Relaxed structures: W3Re on amorphous SiO2

The learned potential PET-MAD made the oxide and the electrode by melting and quenching. DFT then relaxed the atoms toward forces of 0.1 eV/Å.

A periodic stack of oxide and electrode (O68Re20Si34W58), relaxed in r2SCAN:
180
Lattice="10.5 0 0 0 10.5 0 0 0 26.2338" pbc="T T T"
Si 5.07 0.804 0.153
O 4.704 9.717 0.238
Si 1.784 7.068 0.252
O 6.065 7.475 0.27
O 3.71 1.613 0.413
O 8.042 3.053 0.375
O 1.324 5.509 0.371
O 8.488 8.638 0.435
Si 4.608 8.143 0.645
Si 2.442 2.452 0.93
O 6.24 1.159 1.204
Si 7.432 7.635 1.15
O 8.23 6.239 1.521
O 1.326 8.041 1.471
Si 7.545 2.055 1.563
O 1.435 1.514 1.768
O 2.942 3.653 1.904
O 8.726 1.03 2.001
O 4.368 7.958 2.243
O 6.936 8.065 2.638
O 7.067 3.006 2.777
Si 1.106 8.754 2.937
O 10.075 9.355 2.931
Si 8.351 5.982 3.117
Si 9.299 0.25 3.319
Si 1.499 1.135 3.346
O 2.014 10.071 3.334
Si 5.472 8.287 3.377
Si 3.131 3.675 3.517
O 5.536 9.863 3.592
O 9.373 4.81 3.735
O 4.706 3.742 3.83
O 6.912 5.702 3.851
O 10.495 1.163 3.966
O 1.556 7.597 3.995
O 2.434 2.278 4.061
Si 6.114 2.995 4.085
O 2.494 5.045 4.124
O 9.128 7.114 4.07
O 8.039 0.077 4.329
O 5.751 1.548 4.596
Si 6.443 0.121 4.677
O 5.077 7.611 4.774
Si 1.951 6.338 4.929
Si 9.603 5.854 5.029
O 6.95 3.595 5.333
Si 6.94 5.194 5.423
O 0.563 5.894 5.675
O 5.545 5.565 6.137
O 8.368 5.654 6.092
O 3.006 6.784 6.123
O 6.133 10.04 6.131
Si 4.728 7.016 6.291
W 5.707 9.964 7.963
W 2.558 7.404 8.393
W 2.233 0.966 8.634
Re 10.347 1.684 8.735
W 5.276 7.524 8.729
W 7.683 2.947 8.838
W 3.113 3.351 8.814
W 0.343 9.527 8.841
Re 10.106 4.178 8.905
Re 5.306 4.821 8.862
W 7.911 0.328 9.079
W 10.233 7.002 9.187
W 7.75 8.284 9.17
W 7.781 5.635 9.277
W 5.358 1.806 9.352
W 3.523 9.581 9.55
Re 1.712 5.421 9.63
Re 1.152 0.25 11.045
W 9.391 2.252 10.985
W 1.503 2.861 10.96
W 4.095 4.247 11.042
Re 3.651 7.025 10.97
W 5.936 9.354 11.033
W 9.2 9.808 11.038
W 6.877 3.935 11.053
W 1.12 7.915 11.114
Re 6.139 6.551 11.169
W 3.764 1.489 11.344
W 9.681 4.913 11.256
W 6.96 1.269 11.615
Re 8.615 7.396 11.656
W 3.131 9.436 12.243
W 1.874 5.285 12.273
Re 9.532 0.923 13.241
Re 7.271 5.675 13.348
W 0.085 9.032 13.33
W 7.64 9.569 13.3
W 5.051 0.325 13.379
W 5.566 3.145 13.371
W 8.276 3.308 13.352
Re 3.002 3.166 13.527
Re 0.371 3.395 13.462
W 10.292 6.324 13.451
W 5.423 7.975 13.452
W 4.393 5.543 13.562
Re 2.558 7.363 13.623
W 1.761 0.955 13.782
W 7.087 1.274 14.834
W 8.48 7.591 14.87
W 3.286 9.533 15.021
W 1.637 5.435 15.3
W 4.104 1.578 15.549
Re 9.387 4.881 15.499
W 9.358 10.008 15.629
W 9.434 2.217 15.691
Re 6.777 3.899 15.673
W 6.267 6.409 15.747
W 0.996 8.179 15.679
W 6.143 9.334 15.7
W 1.503 2.933 15.979
W 4.16 4.23 15.964
W 3.821 7.1 16.179
W 1.647 0.376 16.727
Re 10.157 6.892 17.291
Re 4.527 10.001 17.446
Re 7.707 0.384 17.471
W 5.745 2.086 17.52
Re 7.707 8.287 17.47
W 10.451 4.266 17.733
W 2.24 5.798 17.688
W 7.807 5.769 17.726
Re 8.044 3.27 17.809
W 3.105 2.366 17.858
W 10.137 1.449 17.99
W 2.256 8.686 17.953
W 5.282 4.747 18.204
W 10.206 9.322 18.182
W 5.366 7.626 18.306
O 5.361 6.288 19.969
O 2.764 9.639 20.011
Si 4.312 8.891 20.24
O 2.982 1.845 20.323
O 4.254 4.158 20.266
O 7.544 0.326 20.395
O 9.622 9.041 20.383
O 5.112 10.255 20.726
Si 2.494 0.421 20.975
O 5.548 2.218 21.133
Si 4.052 2.794 21.129
Si 6.215 0.776 21.235
Si 4.854 5.418 21.194
Si 8.204 9.559 21.156
O 0.905 0.428 21.262
Si 0.003 9.671 21.685
O 3.918 8.293 21.775
O 7.124 8.506 21.756
O 6.032 4.817 22.181
O 3.582 5.705 22.193
O 3.27 0.262 22.396
O 9.133 10.16 22.387
O 3.429 3.158 22.576
O 0.73 8.564 22.593
O 6.752 0.667 22.756
Si 3.787 9.326 23.032
Si 6.571 8.298 23.308
Si 3.323 4.594 23.371
O 5.991 6.851 23.604
O 5.285 9.257 23.686
Si 6.043 5.26 23.774
O 7.986 2.565 24.054
O 1.89 4.777 24.086
Si 7.097 1.223 24.228
O 7.918 8.432 24.183
Si 1.058 8.71 24.193
O 2.632 9.146 24.181
O 4.615 4.715 24.379
O 7.304 4.883 24.717
O 10.329 9.57 24.863
O 5.653 1.345 24.962
O 9.901 4.249 25.1
O 1.022 7.385 25.081
O 8.006 0.281 25.18
Si 8.357 3.706 25.155
Si 8.743 9.355 25.226
Si 1.001 4.42 25.422
O 1.598 3.008 25.915
O 3.38 7.31 26.227

A periodic stack of oxide and electrode (O68Re20Si34W58), relaxed in r2SCAN:
180
Lattice="10.5 0 0 0 10.5 0 0 0 27.4506" pbc="T T T"
O 3.717 10.13 0.096
O 2.775 3.165 0.497
O 5.284 8.119 0.837
O 10.058 7.096 1.004
Si 6.663 7.304 0.977
O 7.834 8.372 1.24
Si 0.547 5.843 1.271
Si 4.317 9.308 1.335
O 1.694 0.952 1.647
O 10.213 4.48 1.589
O 10.015 9.697 1.701
Si 2.521 2.352 1.899
Si 9.306 8.248 1.888
O 3.036 8.533 1.969
O 6.529 6.183 2.172
O 5.125 10.391 2.233
Si 0.316 0.441 2.386
O 9.935 1.834 2.509
O 1.473 6.395 2.499
O 3.896 2.099 2.688
Si 10.474 3.366 2.757
O 1.592 3.257 2.868
O 3.985 6.177 2.872
Si 2.764 7.259 2.933
Si 4.723 0.913 3.431
Si 5.474 6.548 3.351
O 9.094 7.747 3.42
O 5.638 8.182 3.609
O 0.736 10.275 3.801
O 9.88 4.043 4.056
O 5.965 1.599 4.23
O 3.777 0.037 4.419
O 2.7 7.921 4.411
O 7.406 3.839 4.898
O 5.706 6.259 4.968
Si 8.91 7.614 5.038
Si 5.899 7.914 5.224
Si 3.262 9.23 5.229
Si 8.902 4.392 5.279
Si 6.507 2.582 5.438
Si 0.416 9.98 5.366
O 8.959 6.028 5.463
O 7.453 8.21 5.564
O 10.07 8.594 5.626
O 10.041 0.793 5.757
O 4.649 8.651 5.987
O 1.92 9.741 6.025
O 5.244 3.09 6.301
O 7.591 1.752 6.402
O 9.49 3.477 6.498
Si 9.397 1.854 6.883
W 3.927 5.64 7.893
W 4.433 2.86 8.084
W 7.188 1.425 8.455
W 1.965 1.6 8.587
W 4.783 0.362 8.796
W 10.005 0.407 8.85
W 7.604 9.487 9.07
Re 2.295 9.513 9.214
W 5.141 8.21 9.273
W 10.45 8.212 9.383
Re 2.687 6.87 9.497
W 8.017 6.848 9.645
W 5.482 5.534 9.798
Re 3.027 4.147 9.985
Re 0.297 5.492 10.004
W 8.334 4.199 10.18
W 5.851 2.857 10.318
Re 0.653 2.882 10.393
W 3.398 1.541 10.692
W 8.638 1.505 10.713
W 6.198 0.148 11.001
W 0.939 0.196 11.047
W 3.752 9.328 11.285
Re 8.997 9.342 11.313
W 6.573 7.96 11.536
Re 1.229 8.062 11.665
W 4.06 6.679 11.804
W 9.359 6.651 11.819
W 6.894 5.296 12.138
W 1.615 5.426 12.108
W 4.403 4.03 12.357
Re 9.624 3.961 12.429
W 1.949 2.733 12.701
W 7.234 2.693 12.713
W 4.789 1.365 12.98
W 10.047 1.379 13.039
W 7.628 0.012 13.315
W 2.393 0.057 13.306
W 5.224 9.171 13.569
W 10.434 9.214 13.642
Re 8.05 7.839 13.847
W 2.765 7.875 13.887
W 5.571 6.519 14.133
Re 0.298 6.537 14.161
Re 3.109 5.231 14.425
Re 8.401 5.2 14.405
W 0.679 3.915 14.732
W 5.913 3.919 14.764
W 3.453 2.574 15.027
W 8.69 2.59 15.071
Re 6.21 1.25 15.157
W 1.024 1.196 15.369
W 3.838 10.413 15.65
W 9.023 10.426 15.596
W 1.406 8.98 15.832
Re 6.554 9.211 15.986
W 4.212 7.718 16.106
W 7.04 6.483 16.345
Re 9.4 7.907 16.288
W 1.671 6.352 16.536
Re 9.732 5.099 16.694
W 4.518 5.016 16.831
W 2.061 3.704 16.971
W 7.31 3.804 17.146
Re 4.882 2.353 17.166
W 10.119 2.435 17.267
Re 7.519 1.137 17.459
W 2.471 0.985 17.561
Re 0.083 10.151 17.854
W 2.819 8.815 18.043
W 5.256 10.239 17.958
W 8.087 9.004 18.248
Re 5.658 7.635 18.255
W 0.3 7.543 18.429
W 8.374 6.358 18.538
W 3.187 6.306 18.573
W 6.106 5.235 18.961
W 9.165 0.963 19.256
O 0.043 2.408 20.405
O 2.545 1.423 20.879
O 5.021 0.158 21.103
O 6.19 4.79 21.118
Si 1.02 1.432 21.368
O 0.105 7.661 21.409
O 0.337 10.481 21.522
Si 3.988 1.361 21.591
O 4.672 2.803 21.692
Si 10.298 3.472 21.684
O 8.688 3.472 21.832
O 0.317 5.001 21.794
Si 7.606 4.659 22.041
O 8.423 6.044 22.053
Si 10.03 6.359 22.224
Si 0.227 9.06 22.291
Si 5.274 4.107 22.387
O 0.765 2.509 22.608
Si 4.92 9.986 22.617
O 4.169 8.562 22.773
O 3.841 0.677 23.082
O 9.327 9.04 23.139
O 4.119 4.843 23.199
O 1.55 8.93 23.205
O 6.659 4.111 23.282
O 6.281 10.074 23.482
O 10.183 6.735 23.823
Si 2.925 8.367 23.829
O 2.783 6.804 24.203
Si 9.208 7.945 24.367
O 10.435 0.871 24.588
Si 3.846 5.65 24.599
O 7.783 7.215 24.58
O 5.248 6.35 25.02
Si 6.385 10.236 25.112
O 3.296 9.174 25.163
O 7.853 0.334 25.496
O 5.103 0.612 25.595
Si 6.503 7.2 25.583
O 9.621 8.896 25.632
Si 9.453 0.04 25.654
O 3.222 4.638 25.702
O 2.385 1.025 25.803
Si 0.85 1.525 25.832
O 6.165 8.772 25.761
Si 3.625 0.013 26.007
O 0.986 3.137 26.033
Si 2.109 4.092 26.779
O 10.278 0.78 26.894
O 6.912 6.562 27.008
O 1.442 5.436 27.416

A periodic stack of oxide and electrode (O68Re20Si34W58), relaxed in r2SCAN:
180
Lattice="10.5 0 0 0 10.5 0 0 0 27.2531" pbc="T T T"
Si 2.61 5.35 0.196
Si 1.078 9.504 0.236
Si 10.37 6.615 0.635
O 1.056 5.497 0.699
O 0.56 8.062 0.67
Si 3.602 2.872 1.342
O 3.472 4.504 1.292
O 5.827 8.402 1.345
Si 0.786 1.668 1.403
O 0.91 0.046 1.463
O 2.174 2.328 1.847
O 9.254 6.661 1.812
O 10.066 2.19 2.337
O 4.758 2.355 2.352
O 6.425 0.325 2.541
Si 6.258 9.199 2.695
O 7.748 8.605 3.079
Si 8.841 7.412 3.187
Si 5.727 1.551 3.396
O 4.987 8.964 3.716
O 2.782 0.29 3.891
Si 10.125 2.708 3.871
O 10.299 7.83 3.867
O 9.897 4.317 3.972
O 6.702 2.635 4.113
O 8.151 6.299 4.141
O 1.097 2.374 4.371
Si 4.076 10.03 4.576
O 5.101 0.798 4.694
O 9.054 1.996 4.862
O 2.036 6.418 4.876
Si 1.991 1.216 5.003
Si 9.009 5.229 4.981
Si 0.656 7.219 5.101
Si 7.684 2.678 5.414
O 8.027 4.244 5.789
O 1.123 0.219 5.923
O 10.072 6.182 5.853
O 3.43 9.418 5.928
O 3.018 1.972 5.974
O 3.388 4.389 5.991
Si 3.073 5.963 6.087
O 4.383 6.892 6.096
O 0.967 8.274 6.298
O 7.149 1.999 6.796
Si 2 9.636 6.853
Si 2.923 3.19 7.081
O 2.358 6.042 7.605
W 5.27 7.368 7.762
W 10.015 7.52 7.834
W 7.724 0.463 8.313
W 5.965 2.989 8.286
W 7.719 8.227 8.529
Re 6.796 5.478 8.585
Re 5.236 0.009 8.933
Re 1.46 4.354 8.886
W 0.811 1.791 8.962
W 4.074 5.383 8.973
Re 3.765 2.238 9.131
Re 2.336 10.189 9.214
W 10.158 9.745 9.307
Re 9.418 5.693 9.416
W 1.576 7.089 9.369
W 4.184 8.358 9.888
W 7.687 3.948 10.413
Re 8.741 1.207 10.468
W 6.176 1.677 10.597
Re 10.163 3.36 10.64
W 6.273 6.731 10.656
W 6.905 9.379 10.706
W 9.438 7.725 10.786
W 5.015 4.043 10.999
W 2.429 3.493 11.058
W 1.687 8.704 11.334
Re 1.124 1.066 11.374
W 3.629 6.279 11.527
W 3.876 0.411 11.571
Re 1.058 5.832 11.638
W 9.588 9.957 12.207
W 9.045 5.444 12.348
W 4.613 8.768 12.675
Re 6.535 5.135 12.838
W 7.945 2.826 12.916
W 6.819 0.24 12.968
W 7.524 7.999 12.964
Re 0.342 3.447 13.079
W 5.111 2.552 13.176
W 10.274 7.816 13.407
Re 3.282 4.481 13.503
W 2.414 1.927 13.554
Re 1.891 9.819 13.622
Re 2.413 7.252 13.674
W 9.904 1.265 14.064
W 5.139 6.726 14.154
Re 4.394 0.359 14.444
W 0.533 5.612 14.51
W 8.259 6.576 15.077
Re 8.913 9.541 15.154
W 6.945 1.43 15.254
W 8.832 3.93 15.307
W 6.001 4.286 15.284
W 6.327 9.04 15.398
W 1.179 3.34 15.722
W 3.608 8.587 15.683
Re 3.121 5.658 15.778
W 1.758 0.548 15.867
W 3.864 2.828 15.944
W 0.717 8.201 15.889
W 9.56 1.62 16.615
W 5.74 6.803 16.748
W 4.634 0.552 17.134
W 0.105 5.829 17.144
Re 8.529 7.759 17.33
W 6.703 2.615 17.404
W 7.804 5.162 17.496
W 7.502 10.321 17.506
W 2.272 4.26 17.936
W 4.878 4.743 17.896
W 2.298 9.506 17.939
W 10.168 10.074 17.937
W 2.883 6.955 17.963
W 1.94 1.691 18.108
Re 9.778 3.591 18.094
W 5.223 8.813 18.13
W 0.385 7.75 18.795
W 4.439 2.448 18.871
Si 9.354 0.869 20.013
O 9.877 2.6 20.189
O 5.386 2.224 20.52
O 7.855 1.091 20.734
O 0.486 4.942 21.038
O 0.114 7.698 20.958
O 10.262 0.085 21.211
Si 6.374 1.281 21.361
Si 10.287 3.507 21.483
O 5.64 10.307 21.461
Si 0.56 6.334 21.87
Si 10.31 9.144 21.896
O 0.841 2.714 22.438
O 9.01 3.915 22.437
O 8.819 8.837 22.417
O 2.019 6.703 22.468
O 3.718 8.727 22.553
Si 5.049 9.611 22.801
O 6.42 1.913 22.883
O 1.047 9.053 22.952
O 9.991 6.23 23.082
Si 2.374 8.118 23.215
O 6.266 8.657 23.337
Si 9.358 4.866 23.728
Si 7.834 8.901 23.683
O 4.64 0.301 23.844
Si 0.75 2.704 24.063
Si 5.474 1.675 24.179
O 7.981 10.353 24.371
O 0.059 4.109 24.526
O 10.287 1.509 24.555
O 4.581 2.972 24.569
O 8.124 5.25 24.706
O 8.357 7.824 24.736
O 2.151 2.426 24.782
O 2.615 7.895 24.798
O 6.263 1.375 25.563
Si 3.353 3.097 25.626
Si 8.197 6.559 25.694
Si 7.461 0.351 25.826
O 2.827 4.582 26.023
Si 10.158 1.07 26.096
O 4.882 8.412 26.09
Si 3.31 8.12 26.249
O 0.194 10.05 26.244
O 9.555 6.355 26.529
O 8.626 1.159 26.575
O 6.938 6.873 26.672
O 7.12 9.558 26.716
O 3.775 2.381 27.036
Si 6.188 8.285 27.031
O 2.614 9.373 27.001
O 0.482 2.046 27.103
O 3.178 6.831 27.209

A periodic stack of oxide and electrode (O68Re20Si34W58), relaxed in r2SCAN:
180
Lattice="10.5 0 0 0 10.5 0 0 0 26.6145" pbc="T T T"
Si 1.938 1.901 0.135
Si 7.823 3.614 0.262
O 4.016 8.417 0.377
O 6.556 4.585 0.497
O 0.508 2.232 0.843
O 7.571 2.155 0.935
O 9.148 4.182 0.981
Si 5.092 5.028 1.003
O 3.114 1.972 1.21
O 8.884 8.616 1.151
O 1.184 4.693 1.361
Si 0.02 3.588 1.578
O 5.075 6.461 1.768
Si 3.904 7.586 1.778
O 2.445 6.921 1.877
O 4.552 3.953 2.071
O 5.462 1.481 2.27
Si 7.028 1.821 2.41
Si 4.143 2.421 2.357
Si 1.28 5.956 2.37
O 10.329 6.694 2.373
Si 9.653 8.155 2.484
O 0.377 9.12 2.905
O 7.89 0.616 3.112
O 4.017 8.529 3.065
O 10.376 3.388 3.192
O 7.211 3.116 3.413
O 8.491 8.284 3.623
O 1.462 0.763 3.813
O 3.515 2.336 3.832
O 1.555 5.311 3.846
O 7.859 5.778 3.921
Si 0.738 9.899 4.273
Si 0.639 4.104 4.453
Si 7.533 7.302 4.451
O 6.023 7.78 4.535
Si 4.721 8.76 4.492
O 5.103 10.334 4.47
Si 8.443 0.442 4.634
Si 2.368 1.706 4.782
Si 7.301 2.887 5.014
O 9.817 10.255 4.959
O 8.61 1.946 5.278
O 1.468 2.988 5.274
O 5.969 2.093 5.426
O 10.024 4.83 5.398
Si 8.533 5.392 5.383
O 1.513 9.114 5.423
O 7.325 10.248 5.596
Si 5.853 0.506 5.716
O 7.551 4.198 5.945
O 3.886 8.623 5.854
O 2.885 0.75 5.979
O 8.177 6.901 5.967
Si 2.667 9.609 6.552
O 5.262 0.307 7.204
W 9.031 0.923 7.936
W 7.847 8.886 8.243
Re 7.634 3.655 8.263
W 6.616 6.454 8.525
Re 6.653 1.161 8.558
W 5.23 9.177 8.655
W 5.212 3.934 8.828
W 3.853 1.514 9.032
W 2.558 9.487 9.138
Re 3.978 6.774 9.155
W 2.623 4.344 9.41
W 1.297 1.839 9.509
W 1.313 7.083 9.519
W 10.43 9.908 9.639
W 10.469 4.717 9.835
W 9.099 2.242 10.04
W 9.148 7.475 10.032
W 7.795 5.032 10.348
W 7.749 10.235 10.394
W 6.467 7.807 10.691
W 6.394 2.558 10.76
W 5.038 0.078 10.954
W 5.116 5.399 11.012
W 3.726 2.934 11.295
W 3.724 8.154 11.29
W 2.374 0.412 11.52
Re 1.072 8.383 11.626
W 1.084 3.266 11.779
W 10.254 0.765 12.022
Re 10.336 6.003 12.018
W 8.931 3.603 12.414
Re 9.013 8.839 12.355
W 7.647 1.152 12.687
W 7.709 6.426 12.69
W 6.315 4.009 13.004
W 6.326 9.234 12.967
W 4.967 1.549 13.315
W 4.982 6.83 13.262
W 3.637 4.417 13.533
Re 3.633 9.688 13.574
Re 2.308 7.151 13.74
Re 2.281 1.886 13.8
Re 0.92 9.854 13.94
W 1.006 4.696 14.057
Re 10.185 7.436 14.301
W 10.173 2.236 14.4
Re 8.892 5.063 14.66
W 8.845 10.351 14.711
W 7.498 2.634 15.013
W 7.581 7.874 14.975
Re 6.239 0.103 15.262
W 6.224 5.442 15.326
W 4.834 3.047 15.585
W 4.929 8.246 15.554
Re 3.606 0.671 15.84
W 3.502 5.812 15.831
W 2.288 8.631 15.93
W 2.175 3.363 16.111
Re 0.98 0.816 16.292
Re 0.87 6.101 16.381
W 10.104 8.911 16.56
W 10.037 3.663 16.672
W 8.688 1.202 17.021
W 8.712 6.472 16.975
W 7.407 4.096 17.214
Re 6.03 1.51 17.346
W 7.398 9.289 17.404
W 5.985 6.942 17.524
Re 4.704 9.653 17.65
W 4.58 4.383 17.896
W 3.338 7.229 17.991
W 3.342 1.884 18.105
W 2.063 9.941 18.235
W 0.739 2.168 18.507
W 2.007 4.808 18.471
Re 0.788 7.598 18.45
W 9.996 10.226 18.737
Re 8.842 7.885 19.006
O 6.503 4.388 19.062
Si 4.291 2.68 20.159
O 1.734 4.781 20.472
O 0.288 2.654 20.646
O 8.168 2.988 20.578
Si 6.849 3.942 20.571
O 5.592 3.072 21.093
O 3.1 2.626 21.291
Si 1.688 3.394 21.266
Si 9.359 2.379 21.458
O 7.035 5.277 21.496
O 9.036 7.006 21.542
O 0.576 9.074 21.617
O 9.406 0.762 21.662
Si 10.182 7.875 22.335
Si 7.832 6.284 22.454
Si 10.279 10.227 22.535
O 1.259 3.205 22.811
O 9.133 3.006 22.923
O 7.013 7.497 23.159
O 9.366 9.036 23.211
O 0.501 6.893 23.331
O 0.659 0.443 23.697
O 8.497 5.452 23.661
O 2.745 4.804 24.035
Si 9.079 4.033 24.16
Si 1.536 3.754 24.276
O 3.744 7.12 24.633
Si 6.714 8.245 24.568
O 5.336 9.175 24.567
O 0.063 4.257 24.765
Si 0.758 7.297 24.902
O 1.512 8.731 24.851
Si 0.95 10.207 25.138
Si 3.106 5.785 25.246
O 8.104 3.438 25.298
O 7.82 9.101 25.335
O 2.123 2.852 25.465
Si 4.668 8.053 25.558
O 6.09 7.205 25.691
O 9.85 7.463 25.667
O 1.645 6.276 25.771
O 10.076 10.113 25.976
O 1.998 0.434 26.093
Si 9.138 8.824 26.191
O 4.032 5.127 26.384

A periodic stack of oxide and electrode (O68Re20Si34W58), relaxed in r2SCAN:
180
Lattice="10.5 0 0 0 10.5 0 0 0 27.0491" pbc="T T T"
Si 0.665 0.147 0.017
Si 0.733 5.759 0.339
O 1.408 1.542 0.488
Si 0.42 2.827 0.748
O 4.86 7.641 0.84
O 7.586 9.237 0.815
O 0.855 4.333 1.125
O 0.88 9.527 1.174
Si 5.567 4.717 1.347
O 0.442 6.923 1.434
O 6.908 5.684 1.618
O 4.154 5.397 1.781
O 9.957 2.318 1.959
Si 4.12 7.004 2.126
Si 1.157 8.213 2.104
O 2.696 7.751 2.278
Si 7.568 9.41 2.426
O 6.1 3.652 2.503
O 6.186 10.282 2.689
Si 7.264 4.754 2.939
O 9.012 10.082 2.878
O 8.758 4.245 3.124
O 7.404 8.062 3.339
Si 9.609 2.921 3.423
O 4.938 7.195 3.493
O 0.564 8.649 3.57
Si 10.28 10.028 3.941
O 0.899 0.734 4.091
Si 5.699 0.037 4.215
O 6.92 5.603 4.248
Si 6.384 7.136 4.225
O 8.738 1.899 4.338
O 0.451 3.265 4.258
O 4.996 1.476 4.485
O 4.778 9.426 4.954
O 7.106 10.4 4.981
Si 1.194 2.063 5.075
O 2.738 2.593 5.269
Si 8.344 0.778 5.441
O 9.56 10.105 5.451
Si 4.047 1.779 5.779
O 6.323 7.424 5.812
O 3.383 0.428 6.366
O 0.508 1.821 6.51
Si 4.337 9.584 6.566
O 7.775 1.531 6.754
O 5.109 2.332 6.966
O 5.729 10.353 7.352
W 10.447 8.707 7.647
Si 6.443 1.357 7.748
W 6.108 6.999 7.654
Re 0.238 1.754 8.425
W 3.738 8.145 8.537
W 10.097 5.091 8.577
Re 6.926 4.912 8.73
W 1.964 3.983 8.908
Re 1.412 6.946 8.896
W 8.664 7.369 8.95
Re 6.671 9.061 9.008
W 4.639 2.991 9.117
W 9.152 10.26 9.124
Re 1.564 9.782 9.222
Re 4.31 0.087 9.399
W 8.627 2.895 9.362
W 4.058 5.566 9.443
Re 6.991 1.098 10.137
W 2.336 1.599 10.181
W 6.098 6.909 10.572
Re 0.23 3.365 10.753
W 8.886 5.415 10.852
W 0.317 8.363 10.921
W 6.135 4.147 11.012
W 3.273 7.956 11.071
W 1.49 5.785 11.22
W 9.878 0.75 11.308
W 5.472 9.506 11.319
W 3.258 3.676 11.459
W 8.145 8.369 11.545
W 5.101 1.628 11.858
Re 2.316 10.274 12.025
W 7.837 2.648 12.363
Re 4.3 5.877 12.382
Re 1.061 1.996 12.825
W 7.472 5.71 12.993
Re 9.901 4.218 13.089
W 10.229 6.822 13.103
W 7.355 10.345 13.114
W 10.228 9.64 13.378
W 2.257 7.818 13.474
W 5.55 7.758 13.507
W 2.214 4.782 13.654
W 4.387 10.089 13.696
W 3.433 2.094 13.81
W 5.388 3.935 13.763
Re 9.289 1.493 14.226
W 8.146 7.958 14.428
W 1.654 0.214 14.844
W 6.375 1.524 14.832
Re 8.071 3.747 14.998
W 0.59 3.138 15.341
W 9.68 5.697 15.498
Re 6.782 5.939 15.517
W 4.265 6.18 15.49
W 0.222 8.397 15.698
W 3.289 8.653 15.753
W 3.204 3.531 15.966
W 1.711 6.064 15.978
W 5.942 8.958 16.024
W 8.353 10.138 15.962
W 4.018 0.868 16.239
W 5.754 3.564 16.597
W 10.491 0.83 16.868
Re 8.424 2.267 17.047
Re 8.335 7.478 17.127
W 6.495 0.808 17.649
W 1.718 9.482 17.644
Re 2.117 1.922 17.712
W 0.699 4.172 17.676
Re 8.557 4.88 17.669
W 5.95 6.057 17.971
Re 3.486 4.744 18.097
W 0.494 6.868 18.075
W 3.553 7.362 18.093
W 9.508 9.281 18.315
W 4.224 9.887 18.372
W 4.504 2.314 18.463
W 6.519 8.716 18.47
Si 9.54 2.842 19.22
O 7.101 5.064 19.382
O 2.006 6.686 19.536
O 0.497 2.295 19.982
O 8.751 3.377 20.591
Si 7.626 4.519 20.839
Si 1.851 6.597 21.165
O 1.966 0.34 21.428
Si 0.901 1.614 21.409
O 8.225 5.835 21.579
O 0.314 6.349 21.598
O 9.156 8.378 21.567
O 9.982 0.774 21.71
O 2.681 5.277 21.667
O 2.331 8.079 21.674
O 6.473 3.818 21.75
Si 9.364 6.828 22.143
O 1.577 2.839 22.344
Si 9.543 9.805 22.323
Si 1.935 9.497 22.37
Si 2.704 4.015 22.731
O 4.156 3.251 22.779
Si 5.771 3.111 23.035
O 0.439 9.363 23.034
O 8.15 10.089 23.078
O 6.335 1.572 23.316
O 2.893 9.724 23.652
O 9.311 6.67 23.759
Si 7.551 0.742 24.032
O 2.486 4.825 24.166
O 8.803 1.736 24.395
O 6.158 3.891 24.38
O 1.951 7.503 24.675
Si 2.395 9.05 25.044
Si 2.7 6.114 25.149
Si 8.932 6.543 25.338
O 4.26 6.523 25.402
O 7.254 10.482 25.457
O 7.708 5.5 25.612
O 1.262 9.987 25.716
Si 6.841 4.14 25.811
O 8.675 8.084 25.802
O 6.16 8.234 25.775
Si 9.029 2.007 25.979
O 3.626 8.986 26.077
O 10.137 5.925 26.22
O 10.205 3.047 26.343
Si 4.722 7.813 26.296
Si 7.457 9.056 26.26
O 7.67 2.839 26.385
O 2.164 5.848 26.649
O 9.606 0.619 26.714
O 5.599 4.286 26.856
